Relaxed crystal structures

AgIn2AsS2 (Cm), relaxed in r2SCAN+rVV10:
{"group": "Cm", "cell": {"a": 13.762, "b": 4.185, "c": 5.901, "beta": 115.37}, "sites": [["Ag", "2a", 0, 0, 0], ["In", "2a", 0.3389, 0, 0.307], ["In", "2a", 0.6731, 0, 0.6555], ["As", "2a", 0.1643, 0, 0.9006], ["S", "2a", 0.5057, 0, 0.2491], ["S", "2a", 0.8387, 0, 0.562]]}
